Relaxed surfaces of NbNi9Zn4Sb2Li2 (I4/mmm)

Miller indices refer to the conventional cell with roughly a = 3.9 Å, c = 32.6 Å. A slab's termination, or an adsorbate's site, needn't be the most stable one. Unless it was free, the lattice is the bulk crystal's, which may come from another functional.

A (001) slab (2 Li, 1 Nb, 9 Ni, 2 Sb and 4 Zn atoms), relaxed in r2SCAN:
18
Lattice="3.8003 0 0 0 3.8003 0 0 0 28.8302" pbc="T T F"
Li 0 0 7.554
Sb 1.9 1.9 7.766
Ni 1.9 0 9.462
Ni 0 1.9 9.462
Zn 0 0 11.077
Zn 1.9 1.9 11.066
Ni 1.9 0 12.71
Ni 0 1.9 12.71
Ni 0 0 14.415
Nb 1.9 1.9 14.415
Ni 1.9 0 16.12
Ni 0 1.9 16.12
Zn 0 0 17.753
Zn 1.9 1.9 17.764
Ni 1.9 0 19.368
Ni 0 1.9 19.368
Sb 1.9 1.9 21.064
Li 0 0 21.276
